Computed properties of Nb2NAsO (P2/m)

This crystal was built from V2NPO (P2/m; itself a randomly generated crystal) by replacing V by Nb, then replacing P by As.

Method
PBEsol: plane-wave DFT (Quantum ESPRESSO), gave the structure
MACE-MPA-0: machine-learned potential, relaxed for itself

Computing times, on virtual CPUs of a shared server
Method | k-points | One run
PBEsol (Quantum ESPRESSO) | 8×13×7 | 2.4 min on 4 CPUs
MACE-MPA-0 | n/a | under 1 s on 1 CPU
One run is the wall time to compute the 5-atom cell from scratch, at fixed geometry with those k-points, plus any analysis of its bands, orbitals and charges, which differs between methods.

A machine-learned potential finds that this structure, once disturbed, distorts and gains at least 53 meV per atom. The density of states is a broadened average over interpolated bands, and can be 20% or more from the value at the Fermi level itself. A review of the runs doubts the density of states, as the k-mesh, or the interpolation on it, may be too coarse.

Structure
The crystal is monoclinic (P2/m). Its primitive cell in fractional coordinates:
a, b, c = 5.318, 2.867, 6.433 Å; α, β, γ = 90°, 113.08°, 90°
N 0 0 0.5
O 0.5 0 0.5
As 0 0 0
Nb 0.8229 0.5 0.6245
Nb 0.1771 0.5 0.3755

Properties
Property | PBEsol | MACE-MPA-0
Formation energy (eV/atom) | −1.006 | −1.032
Volume per atom (Å³) | 18.05 | 19.07
Bulk modulus (GPa) | n/a | 139
Density of states at E_F (states/eV per atom) | 0.53 | n/a

It has no band gap in PBEsol, and the states at the Fermi level are mainly Nb d.

Stability
At 0 K, MACE-MPA-0 finds it unstable, with imaginary vibration in a supercell of 80 atoms (down to 50i cm⁻¹).